Relaxed structures: I4/mcm Ta2B(001) on Fm-3m NiO(100)

1 cell of Ta2B(001) on 2 of NiO(100), with [100] along [01-1]; the film is strained by +1.8% and +1.6% in the plane and −1.3% along its normal. The learned potential PET-MAD placed the film on the substrate, for up to three pairs of terminations. DFT then relaxed up to 6 Å on each side of the interface, with the rest of the substrate held and the rest of the film rigid, and the same atoms of each slab alone.

The strained slab of I4/mcm Ta2B(001) alone (10 B and 20 Ta atoms), relaxed in r2SCAN+rVV10:
30
Lattice="0 5.8625 0 -5.8727 0 0 0 0 24" pbc="T T F"
Ta -4.926 0.961 6.893
Ta -1.949 1.966 6.893
Ta -3.919 3.853 6.893
Ta -0.942 4.857 6.893
B -2.934 5.84 7.966
B -5.87 2.909 8.067
Ta -0.996 0.959 9.255
Ta -3.916 1.913 9.256
Ta -1.951 3.906 9.256
Ta -4.871 4.86 9.256
B -5.87 2.909 10.388
B -2.934 5.84 10.464
Ta -4.904 0.949 11.657
Ta -1.961 1.945 11.658
Ta -3.907 3.873 11.658
Ta -0.963 4.869 11.658
B -5.869 2.909 12.831
B -2.934 5.839 12.834
Ta -0.98 0.959 14.056
Ta -3.916 1.931 14.057
Ta -1.951 3.888 14.057
Ta -4.889 4.862 14.056
B -5.87 2.908 15.267
B -2.932 5.841 15.267
Ta -4.867 0.978 16.468
Ta -1.933 1.913 16.468
Ta -3.931 3.906 16.464
Ta -0.995 4.848 16.464
B -5.869 2.911 17.081
B -2.931 5.838 17.083

The interface (10 B, 36 Ni, 36 O and 20 Ta atoms), relaxed in r2SCAN+rVV10:
102
Lattice="0 5.8625 0 -5.8727 0 0 0 0 43.2" pbc="T T F"
O -4.407 1.442 6.787
O -1.47 1.442 6.787
Ni -2.939 2.907 6.801
Ni -0.003 2.907 6.801
O -4.407 4.373 6.787
O -1.471 4.373 6.787
Ni -2.939 5.839 6.799
Ni -0.003 5.839 6.799
Ni -4.407 1.441 8.897
Ni -1.471 1.441 8.897
O -2.939 2.906 8.919
O -0.003 2.906 8.919
Ni -4.407 4.372 8.898
Ni -1.471 4.372 8.898
O -2.938 5.838 8.916
O -0.002 5.838 8.916
O -4.405 1.441 11.019
O -1.469 1.441 11.019
Ni -2.937 2.906 11.001
Ni -0.001 2.906 11.001
O -4.406 4.372 11.019
O -1.469 4.372 11.019
Ni -2.938 5.838 11
Ni -0.001 5.838 11
Ni -4.404 1.44 13.11
Ni -1.468 1.44 13.11
O -2.936 2.906 13.11
O 0 2.906 13.11
Ni -4.404 4.371 13.11
Ni -1.468 4.371 13.11
O -2.936 5.837 13.11
O 0 5.837 13.11
O -4.404 1.445 15.185
O -1.468 1.445 15.185
Ni -2.936 2.911 15.185
Ni 0 2.911 15.185
O -4.404 4.376 15.185
O -1.468 4.376 15.185
Ni -2.936 5.842 15.185
Ni 0 5.842 15.185
Ni -4.404 1.45 17.259
Ni -1.468 1.45 17.259
O -2.936 2.916 17.259
O 0 2.916 17.259
Ni -4.404 4.382 17.259
Ni -1.468 4.382 17.259
O -2.936 5.847 17.259
O 0 5.847 17.259
Ni -5.872 2.92 19.345
Ni -5.872 5.851 19.343
Ni -2.936 5.851 19.344
O -4.401 1.459 19.351
O -1.473 1.456 19.351
Ni -2.936 2.92 19.355
O -4.398 4.382 19.351
O -1.471 4.379 19.351
Ni -4.41 1.438 21.435
Ni -1.448 1.449 21.434
O -5.871 2.924 21.42
Ni -4.423 4.398 21.437
Ni -1.457 4.408 21.434
O -5.871 5.857 21.391
O -2.935 5.854 21.418
O -2.935 2.924 21.464
Ni -5.864 2.922 23.528
Ni -2.929 2.922 23.539
Ni -2.934 5.855 23.522
O -4.356 1.32 23.574
O -1.326 1.507 23.568
O -4.535 4.345 23.572
O -1.511 4.53 23.573
Ni -5.87 5.853 23.79
B -2.934 2.922 25.523
Ta -3.985 1.008 25.724
Ta -1.018 1.873 25.73
Ta -4.852 3.969 25.733
Ta -1.884 4.835 25.725
B -5.87 5.852 27.083
B -2.934 2.919 27.224
Ta -1.949 0.934 28.214
Ta -4.924 1.937 28.212
Ta -0.945 3.903 28.211
Ta -3.919 4.906 28.214
B -2.934 2.92 29.323
B -5.87 5.851 29.345
Ta -3.913 0.965 30.608
Ta -0.977 1.943 30.608
Ta -4.892 3.896 30.608
Ta -1.955 4.875 30.608
B -2.933 2.918 31.747
B -5.868 5.85 31.855
Ta -1.948 0.98 33.018
Ta -4.874 1.939 33.016
Ta -0.993 3.903 33.016
Ta -3.918 4.859 33.016
B -2.93 2.921 34.242
B -5.868 5.85 34.176
Ta -3.913 0.981 35.395
Ta -0.993 1.942 35.397
Ta -4.875 3.901 35.395
Ta -1.948 4.857 35.398
B -2.932 2.919 36.03

The strained slab of I4/mcm Ta2B(001) alone (10 B and 20 Ta atoms), relaxed in r2SCAN+rVV10:
30
Lattice="0 5.8625 0 -5.8727 0 0 0 0 24" pbc="T T F"
B -2.933 2.913 6.562
Ta -3.919 0.969 7.217
Ta -0.984 1.929 7.217
Ta -4.88 3.898 7.216
Ta -1.947 4.858 7.217
B -2.933 2.914 8.358
B -5.869 5.845 8.516
Ta -1.975 0.983 9.608
Ta -4.867 1.958 9.608
Ta -0.998 3.87 9.608
Ta -3.89 4.845 9.608
B -5.869 5.845 10.659
B -2.933 2.914 10.884
Ta -3.912 0.959 12.003
Ta -0.976 1.938 12.003
Ta -4.891 3.891 12.003
Ta -1.954 4.869 12.003
B -2.932 2.913 13.142
B -5.867 5.845 13.25
Ta -1.947 0.974 14.413
Ta -4.873 1.933 14.411
Ta -0.992 3.897 14.411
Ta -3.917 4.853 14.411
B -2.929 2.915 15.637
B -5.867 5.844 15.571
Ta -3.912 0.976 16.79
Ta -0.992 1.936 16.792
Ta -4.874 3.896 16.79
Ta -1.946 4.851 16.793
B -2.931 2.913 17.425

The interface (10 B, 36 Ni, 36 O and 20 Ta atoms), relaxed in r2SCAN+rVV10:
102
Lattice="0 5.8625 0 -5.8727 0 0 0 0 43.2" pbc="T T F"
O -4.407 1.442 7.016
O -1.47 1.442 7.016
Ni -2.939 2.907 7.03
Ni -0.003 2.907 7.03
O -4.407 4.373 7.016
O -1.471 4.373 7.016
Ni -2.939 5.839 7.028
Ni -0.003 5.839 7.028
Ni -4.407 1.441 9.127
Ni -1.471 1.441 9.127
O -2.939 2.906 9.148
O -0.003 2.906 9.148
Ni -4.407 4.372 9.127
Ni -1.471 4.372 9.127
O -2.938 5.838 9.145
O -0.002 5.838 9.145
O -4.405 1.441 11.248
O -1.469 1.441 11.248
Ni -2.937 2.906 11.23
Ni -0.001 2.906 11.23
O -4.406 4.372 11.248
O -1.469 4.372 11.248
Ni -2.938 5.838 11.229
Ni -0.001 5.838 11.229
Ni -4.404 1.44 13.339
Ni -1.468 1.44 13.339
O -2.936 2.906 13.339
O 0 2.906 13.339
Ni -4.404 4.371 13.339
Ni -1.468 4.371 13.339
O -2.936 5.837 13.339
O 0 5.837 13.339
O -4.404 1.445 15.414
O -1.468 1.445 15.414
Ni -2.936 2.911 15.414
Ni 0 2.911 15.414
O -4.404 4.376 15.414
O -1.468 4.376 15.414
Ni -2.936 5.842 15.414
Ni 0 5.842 15.414
Ni -4.404 1.45 17.488
Ni -1.468 1.45 17.488
O -2.936 2.916 17.488
O 0 2.916 17.488
Ni -4.404 4.382 17.488
Ni -1.468 4.382 17.488
O -2.936 5.847 17.488
O 0 5.847 17.488
O -4.402 1.446 19.57
O -1.465 1.444 19.567
Ni -5.867 2.91 19.57
Ni -2.934 2.91 19.567
O -4.399 4.378 19.569
O -1.463 4.375 19.563
Ni -5.867 5.843 19.567
Ni -2.933 5.842 19.57
Ni -1.454 1.446 21.644
O -5.852 2.899 21.649
O -2.941 2.902 21.641
Ni -1.465 4.377 21.629
O -5.852 5.843 21.641
O -2.938 5.839 21.648
Ni -4.389 1.433 21.651
Ni -4.402 4.364 21.652
O -1.504 4.406 23.638
O -1.391 1.489 23.692
Ni -2.912 2.876 23.733
Ni -5.859 5.804 23.731
O -4.284 1.328 23.8
Ni -0.019 2.904 23.788
O -4.477 4.279 23.763
Ni -2.888 5.8 23.789
B -0.073 0.064 25.758
B -2.932 3.028 25.759
Ta -3.998 1.097 26.011
Ta -4.887 4.013 26.078
Ta -1.026 2.006 26.17
Ta -1.983 4.951 26.235
B -0.008 0.058 27.486
B -2.98 2.98 27.488
Ta -1.992 1.026 28.607
Ta -4.93 2.021 28.599
Ta -0.997 3.957 28.612
Ta -3.935 4.953 28.604
B -0.027 0.063 29.82
B -2.968 2.992 29.816
Ta -3.945 1.04 31.002
Ta -1.009 2.018 31.002
Ta -4.924 3.971 31.002
Ta -1.988 4.95 31.002
B -0.029 0.063 32.194
B -2.966 2.994 32.197
Ta -1.967 1.059 33.414
Ta -4.904 2 33.413
Ta -1.028 3.992 33.413
Ta -3.966 4.931 33.413
B -0.029 0.063 34.634
B -2.963 2.994 34.63
Ta -3.937 1.038 35.75
Ta -1.005 2.028 35.754
Ta -4.929 3.965 35.753
Ta -1.992 4.95 35.755

The strained slab of I4/mcm Ta2B(001) alone (10 B and 20 Ta atoms), relaxed in r2SCAN+rVV10:
30
Lattice="0 5.8625 0 -5.8727 0 0 0 0 24" pbc="T T F"
B -2.946 2.928 6.917
B -0.009 5.859 6.917
Ta -3.931 0.98 7.547
Ta -0.995 1.945 7.547
Ta -4.896 3.911 7.547
Ta -1.96 4.876 7.547
B -2.946 2.928 8.759
B -0.009 5.859 8.758
Ta -1.97 0.97 9.945
Ta -4.907 1.954 9.945
Ta -0.984 3.901 9.945
Ta -3.921 4.886 9.945
B -2.946 2.928 11.149
B -0.009 5.859 11.152
Ta -3.925 0.973 12.339
Ta -0.988 1.952 12.339
Ta -4.903 3.905 12.339
Ta -1.967 4.883 12.34
B -2.945 2.926 13.534
B -0.008 5.858 13.532
Ta -1.946 0.992 14.751
Ta -4.883 1.933 14.75
Ta -1.008 3.925 14.751
Ta -3.945 4.865 14.75
B -2.942 2.928 15.968
B -0.009 5.858 15.972
Ta -3.917 0.971 17.087
Ta -0.984 1.961 17.092
Ta -4.908 3.898 17.091
Ta -1.972 4.883 17.092
